Relaxed surfaces of IrReY2BaH12 (R3m)

Miller indices refer to the conventional cell with roughly a = 5.1 Å, c = 25.2 Å. A slab's termination, or an adsorbate's site, needn't be the most stable one. Unless it was free, the lattice is the bulk crystal's, which may come from another functional.

A (0001) slab (2 Ba, 24 H, 2 Ir, 2 Re and 4 Y atoms), relaxed in r2SCAN with the first 17 atoms held:
34
Lattice="5.1689 0 0 -2.5844 4.4764 0 0 0 30.5692" pbc="T T F"
Y 2.584 1.492 11.868
H 0 1.621 11.959
H -1.18 3.666 11.959
H 1.18 3.666 11.959
Re 0 2.984 13.101
Ba 0 0 14.027
H -1.183 2.301 14.264
H 1.183 2.301 14.264
H 0 4.35 14.264
Y 0 2.984 16.305
H 1.235 0.713 16.387
H 3.934 0.713 16.387
H 2.584 3.051 16.387
Ir 0 0 17.277
H 0 1.365 18.222
H -1.402 3.794 18.222
H 1.402 3.794 18.222
H 2.584 0.119 7.822
H 1.395 2.179 7.822
H 3.774 2.179 7.822
Y 0 0 8.333
Ir 2.584 1.492 8.779
H 1.435 0.829 9.812
H 3.734 0.829 9.812
H 2.584 2.819 9.812
Y 0 0 20.338
H 2.584 0.014 20.363
H 1.304 2.231 20.363
H 3.865 2.231 20.363
Re 2.584 1.492 21.327
H 1.267 0.732 22.255
H 3.902 0.732 22.255
H 2.584 3.013 22.255
Ba 0 2.984 22.835

A (11-20) slab (4 Ba, 48 H, 4 Ir, 4 Re and 8 Y atoms), relaxed in r2SCAN with the first 26 atoms held:
68
Lattice="8.9194 0 0 -2.9954 8.4368 0 0 0 26.0225" pbc="T T F"
Y 2.802 0.995 11.719
H 7.583 1.038 11.719
H 4.519 3.322 11.719
Re 2.966 4.22 11.719
H 1.433 5.122 11.719
Y 5.985 5.292 11.719
Ba 2.84 7.342 11.719
H -1.67 7.459 11.719
Ir 5.902 8.429 11.719
H 0.641 0.952 12.901
H 2.117 3.195 12.899
H 3.833 5.252 12.902
H 5.303 7.46 12.954
H 5.331 1.034 13.12
H 6.8 3.241 13.069
H -0.857 5.17 13.121
H 0.62 7.414 13.123
Re 4.463 0.001 14.303
H 2.931 0.904 14.303
Y 7.483 1.073 14.303
Ba 4.338 3.124 14.303
H -0.172 3.241 14.303
Ir 7.4 4.211 14.303
Y 1.304 5.213 14.303
H 6.085 5.257 14.303
H 3.021 7.54 14.303
H 5.347 0.971 7.964
H 6.789 3.19 8.081
H 0.848 7.26 8.107
H -0.904 5.065 8.198
Ba 4.09 3.188 8.686
H 3.032 7.548 9.101
Re 4.504 0.049 9.247
H 2.973 0.96 9.293
H -0.194 3.139 9.347
H 6.037 5.116 9.284
Y 7.174 1.149 9.404
Ir 7.35 4.088 9.359
Y 0.942 5.563 9.568
H 0.631 0.949 10.533
H 5.083 1.196 10.466
H 6.573 3.127 10.497
H 2.153 3.161 10.544
H 3.879 5.205 10.534
H 5.3 7.464 10.481
H 0.584 7.553 10.475
H -0.944 5 10.619
H 0.554 0.781 15.403
H 5.377 0.986 15.488
H 6.798 3.246 15.541
H 2.082 3.335 15.547
H -0.866 5.167 15.49
H 5.076 7.346 15.526
H 0.656 7.379 15.478
H 3.585 5.415 15.556
Y 2.44 1.344 16.455
Y 5.676 5.367 16.618
H 7.535 0.897 16.738
H 1.475 5.179 16.73
H -1.691 7.358 16.676
Ir 5.853 8.306 16.664
Re 3.006 4.267 16.775
H 4.53 3.33 16.921
Ba 2.593 7.406 17.336
H 0.594 0.846 17.825
H 2.346 3.041 17.915
H 5.291 7.408 17.942
H 3.85 5.189 18.059

A (01-15) slab (4 Ba, 48 H, 4 Ir, 4 Re and 8 Y atoms), relaxed in r2SCAN with the first 29 atoms held:
68
Lattice="5.1689 0 0 2.5844 11.2388 0 0 0 29.9416" pbc="T T F"
Ir 5.169 4.631 12.371
Y 2.584 2.914 12.843
H 5.169 3.02 12.847
H 3.765 8.383 12.795
H 6.573 8.383 12.795
H 1.182 4.885 13.509
H 3.987 4.885 13.509
Ba 5.169 10.468 13.562
H 2.584 10.562 13.814
Re 2.584 8.785 14.063
H 2.584 7.026 14.324
Y 5.169 6.872 14.36
H 1.35 1.468 14.596
H 3.819 1.468 14.596
H 2.584 3.273 15.326
H 3.767 9.201 15.346
H 6.57 9.201 15.346
Ir 2.584 1.66 15.719
H 3.989 5.412 16.143
H 6.349 5.412 16.143
H 2.584 0.048 16.195
Y 2.584 11.182 16.19
H 1.402 1.914 16.857
H 3.766 1.914 16.857
Ba 2.584 7.497 16.91
H 5.169 7.59 17.161
Re 5.169 5.813 17.411
Y 2.584 3.901 17.708
H 5.169 4.055 17.672
H 3.725 7.15 8.25
H 6.613 7.15 8.25
H 2.584 9.091 8.654
Ir 2.584 7.602 9.372
H 1.339 0.276 9.59
H 3.83 0.276 9.59
Ba 5.169 2.438 9.65
H 2.584 6.043 10.019
Y 5.169 6.568 10.024
H 2.584 2.472 10.44
H 3.751 8.183 10.423
H 6.587 8.183 10.423
Re 2.584 0.717 10.79
Y 2.584 10.165 10.914
H 5.169 10.198 11.004
H 1.216 4.437 11.237
H 3.953 4.437 11.237
H 1.28 1.056 11.94
H 3.889 1.056 11.94
H 5.169 6.279 12.162
H 3.805 9.725 17.912
H 6.532 9.725 17.912
H 5.169 0.24 18.579
H 4.004 6.214 18.737
H 6.334 6.214 18.737
Ir 2.584 9.896 19.071
H 1.345 2.481 19.23
H 3.824 2.481 19.23
Y 5.169 8.317 19.16
H 2.584 8.294 19.583
H 2.584 4.425 20.187
H 3.75 10.183 20.208
H 6.587 10.183 20.208
Re 2.584 2.666 20.476
Y 5.169 1.256 20.597
Ba 5.169 4.784 20.745
H 2.584 0.921 20.78
H 1.328 2.722 21.753
H 3.841 2.722 21.753
